Relaxed surfaces of Ag4CdGe2S7 (Cc)

Miller indices refer to the conventional cell with roughly a = 17.8 Å, b = 6.9 Å, c = 10.7 Å, beta = 93.2°. A slab's termination, or an adsorbate's site, needn't be the most stable one. Unless it was free, the lattice is the bulk crystal's, which may come from another functional.

A (11-1) slab (16 Ag, 4 Cd, 8 Ge and 28 S atoms), relaxed in r2SCAN with the first 20 atoms held:
56
Lattice="9.4251 0 0 -3.0555 12.226 0 0 0 25.4679" pbc="T T F"
Ge 4.965 4.873 11.176
Cd -0.668 5.474 11.257
S 3.287 3.238 11.436
S 6.888 3.772 11.455
Ag 4.197 0.905 11.993
Cd -2.593 12.102 12.142
S -0.287 11.032 12.195
S 4.992 10.362 12.275
Ag 6.365 8.172 12.413
Ag 2.348 7.433 12.707
S 4.644 6.349 12.761
S 0.7 5.617 13.396
Ag 1.991 3.359 13.688
Ag 7.237 2.905 13.869
S 0.174 1.611 14.014
S 5.553 1.035 14.136
Ag 3.72 11.129 14.444
Ag 0.069 9.982 14.566
S -1.674 8.139 14.727
S 2.371 9.005 14.713
S 2.904 2.353 7.661
Ag 4.322 4.189 7.937
S -0.189 10.388 8.382
S 4.704 10.057 8.46
Ag 3.961 0.365 8.651
Ag -2.518 11.111 8.702
S 0.781 4.867 9.236
S 4.983 6.007 9.261
Ag 6.154 8.351 9.397
Ge 1.92 2.993 9.544
Ag 2.521 6.578 9.645
S 0.591 1.228 9.942
S 5.875 0.278 10.197
Ag 7.731 1.842 10.203
Ge 0.035 9.693 10.431
Ge 3.761 10.536 10.381
S -1.249 7.867 10.646
S 2.156 8.866 10.642
Ag 4.82 5.698 15.149
Ge -0.564 6.238 15.135
S 3.511 3.538 15.638
S 7.229 4.789 15.582
Ge 4.286 1.509 15.893
Ge 0.638 0.615 15.979
S -0.327 12.031 16.119
Cd 5.826 8.663 16.226
S 5.55 11.158 16.33
Ge 2.331 8.157 16.772
Cd 7.432 2.669 16.935
Ag 1.444 4.076 16.885
S 0.693 6.437 16.975
S 4.256 7.051 17.177
Ag 3.212 11.325 17.455
S 0.287 2.014 17.66
S 5.459 1.468 17.779
S 1.803 9.539 18.298

A (010) slab (24 Ag, 6 Cd, 12 Ge and 42 S atoms), relaxed in r2SCAN with the first 28 atoms held:
84
Lattice="10.5878 0 0 1.0283 17.5375 0 0 0 27.183" pbc="T T F"
S 3.747 1.922 12.739
Ag 6.416 17.534 12.688
S 8.816 14.351 12.846
Ag 0.861 4.823 13.047
Cd 4.074 7.494 13.043
S 5.634 11.635 12.962
Ge 8.59 2.416 13.112
S 7.153 4.284 13.06
S 9.889 6.827 13.149
S 2.622 9.572 13.083
Ag 10.633 12.591 13.149
Ge 3.245 14.886 13.059
Ag 7.511 9.963 13.251
S 1.718 16.478 13.307
Ag 1.703 1.194 13.932
S 6.498 7.71 13.876
Ag 4.825 3.822 14.034
S 5.109 15.596 14.034
S 7.402 0.804 14.1
Ge 8.025 6.117 14.124
Ge 3.811 11.185 14.071
S 2.373 13.052 14.123
Ag 6.669 13.591 14.136
Cd 9.882 16.263 14.14
S 10.414 2.866 14.221
S 3.008 5.582 14.337
S 9.555 10.691 14.444
Ag 0.608 8.765 14.495
S 2.847 5.944 7.399
S 9.522 10.973 7.437
Ag 4.333 4.219 7.934
Ag 10.798 9.117 8.14
Ge 2.65 6.079 9.538
Ge 9.081 11.372 9.508
S 7.737 13.273 9.475
S 2.075 0.868 9.62
S 5.17 2.811 9.64
S 10.373 15.835 9.697
S 0.816 7.446 9.752
Ag 1.176 13.946 10.312
Cd 4.544 16.594 10.35
Ag 7.015 1.2 10.383
S 7.029 16.524 10.367
S 7.744 9.868 10.533
S 4.432 6.925 10.592
Ge 3.204 2.483 10.655
S 1.775 4.258 10.67
Ge 8.651 14.964 10.683
Ag 1.5 9.548 10.814
S 10.918 11.699 10.762
Ag 5.788 12.984 10.917
S 3.613 14.333 10.933
S 9.121 2.171 11.025
Ag 0.02 0.124 11.088
Ag 5.617 4.823 11.124
Cd 9.37 8.211 11.162
Cd 4.59 16.98 16.021
Ag 5.828 8.893 16.095
Ag 0.837 13.592 16.059
S 8.393 5.564 16.25
S 4.342 10.94 16.158
Ag 10.568 4.215 16.266
Ag 6.28 0.779 16.369
S 5.11 2.93 16.421
Ge 2.843 6.196 16.5
Ge 9.013 11.252 16.528
S 7.583 13.027 16.513
S 10.24 15.694 16.591
S 1.935 1.099 16.65
S 1.221 7.755 16.816
Cd 9.323 7.825 16.833
Ag 2.235 9.969 16.8
Ag 5.956 5.177 16.871
S 6.624 16.215 17.431
S 4.565 7.066 17.486
S 10.978 11.58 17.543
S 7.883 9.637 17.563
Ge 8.458 14.848 17.645
Ge 3.273 2.604 17.675
S 1.929 4.504 17.708
Ag 4.99 0.348 19.043
Ag 10.141 12.987 19.249
S 3.714 2.204 19.746
S 8.655 14.713 19.784

A (11-1) slab (16 Ag, 4 Cd, 8 Ge and 28 S atoms), relaxed in r2SCAN with the first 22 atoms held:
56
Lattice="9.4251 0 0 -3.0555 12.226 0 0 0 24.7783" pbc="T T F"
Ge 4.965 4.873 10.486
Cd -0.668 5.474 10.567
S 3.287 3.238 10.747
S 6.888 3.772 10.765
Ag 4.197 0.905 11.303
S -0.287 11.032 11.505
Cd -2.593 12.102 11.452
S 4.992 10.362 11.586
Ag 6.365 8.172 11.723
Ag 2.348 7.433 12.017
S 4.644 6.349 12.072
S 0.7 5.617 12.707
Ag 1.991 3.359 12.999
Ag 7.237 2.905 13.18
S 0.174 1.611 13.324
S 5.553 1.035 13.446
Ag 3.72 11.129 13.754
Ag 0.069 9.982 13.877
S -1.674 8.139 14.038
S 2.371 9.005 14.023
Ag 5.001 5.335 14.303
Ge -0.558 6.258 14.422
S 3.188 2.644 7.132
Ag 3.477 0.358 7.749
S -0.262 10.276 7.693
S 4.946 10.064 7.899
Ag -2.43 11.449 8.191
S 4.881 5.658 8.47
S 0.781 4.957 8.573
Ag 5.777 7.922 8.739
Ge 1.97 3.109 8.805
Ag 2.603 6.611 8.911
S 5.711 0.192 9.365
S 0.513 1.435 9.403
Ag 7.543 1.76 9.417
Ge 3.759 10.557 9.648
Ge 0.004 9.624 9.741
S -1.339 7.852 9.939
S 2.164 8.847 9.947
S 3.436 3.536 15.039
S 7.313 4.769 15.008
Ge 4.322 1.566 15.183
S -0.403 12.133 15.226
Ge 0.501 0.636 15.279
Cd 5.72 8.569 15.343
S 5.577 11.079 15.698
Ge 2.412 7.982 15.998
Cd 7.402 2.622 16.275
Ag 1.345 4.055 16.26
S 0.682 6.452 16.307
S 4.299 6.881 16.351
Ag 0.485 10.596 16.781
Ag 3.316 11.322 16.803
S 0.246 1.954 17.038
S 5.421 1.414 17.119
S 2.17 9.287 17.779

A (001) slab (8 Ag, 2 Cd, 4 Ge and 14 S atoms), relaxed in r2SCAN with the first 12 atoms held:
28
Lattice="6.8345 0 0 -3.4172 8.7838 0 0 0 25.4528" pbc="T T F"
Cd 4.577 1.064 10.734
S -2.561 6.645 10.734
S 2.151 1.699 11.293
Ag -1.266 4.686 11.698
S 1.079 5.623 12.049
Ag -2.612 8.472 12.485
Ag 2.253 3.609 12.968
S 5.411 0.707 13.141
S 4.594 4.089 13.995
Ag 1.368 7.182 14.021
S -1.2 7.548 14.448
Ge 5.659 2.207 14.758
S 1.535 1.291 7.695
Ag 6.329 0.123 8.105
S 2.293 4.405 8.742
Ag -1.417 8.003 9.046
S 1.122 7.775 9.187
Ge 1.17 2.596 9.458
S -0.98 3.038 9.775
Ge 2.197 6.063 10.222
S 0.939 2.796 15.174
Cd 2.448 0.889 15.624
Ge -2.267 5.949 15.609
S 2.596 6.669 16.136
Ag 0.92 4.952 16.37
S 4.713 1.318 16.609
S -1.166 5.685 17.517
Ag 4.925 3.46 17.57

A (100) slab (16 Ag, 4 Cd, 8 Ge and 28 S atoms), relaxed in r2SCAN with the first 26 atoms held:
56
Lattice="6.8345 0 0 0 10.5878 0 0 0 30.8823" pbc="T T F"
S 2.338 0.174 12.044
S 4.496 5.467 12.044
Ge 1.229 1.997 12.493
Ge 5.605 7.291 12.493
S 5.979 1.547 12.987
S 0.856 6.84 12.987
Ag 4.785 3.591 13.716
Ag 2.049 8.885 13.716
S 2.218 3.186 14.106
S 4.617 8.48 14.106
Ag 0.805 5.2 14.914
Ag 6.03 10.494 14.914
S 5.411 4.604 15.969
S 1.424 9.898 15.969
Cd 2.258 1.734 16.185
Cd 4.577 7.028 16.185
S 4.683 1.213 16.851
S 2.151 6.507 16.851
Ge 5.659 3.077 17.561
Ge 1.176 8.371 17.561
S 0.963 2.8 18.097
S 5.871 8.094 18.097
Ag 2.253 4.947 18.856
Ag 4.581 10.241 18.856
S 4.594 3.949 19.395
S 2.24 9.243 19.395
S 2.018 3.957 7.094
S 4.817 9.251 7.094
S 1.373 0.621 8.034
S 5.462 5.915 8.034
Cd 5.721 0.691 8.123
Cd 1.113 5.985 8.123
Ge 2.219 2.539 8.709
Ge 4.616 7.833 8.709
S 4.364 2.341 9.38
S 2.47 7.635 9.38
Ag 5.72 4.481 10.074
Ag 1.114 9.775 10.074
S 1.183 3.407 10.628
S 5.651 8.701 10.628
Ag 4.678 0.45 11.05
Ag 2.157 5.744 11.05
Ag 1.14 0.931 19.809
Ag 5.695 6.225 19.809
S 5.615 0.695 20.848
S 1.22 5.988 20.848
Ge 4.586 2.56 21.327
Ge 2.249 7.854 21.327
S 2.404 2.366 21.65
S 4.43 7.66 21.65
Ag 0.757 4.109 22.395
Ag 6.077 9.403 22.395
Ag 2.073 0.27 22.635
Ag 4.762 5.564 22.635
S 5.408 3.381 23.218
S 1.426 8.675 23.218
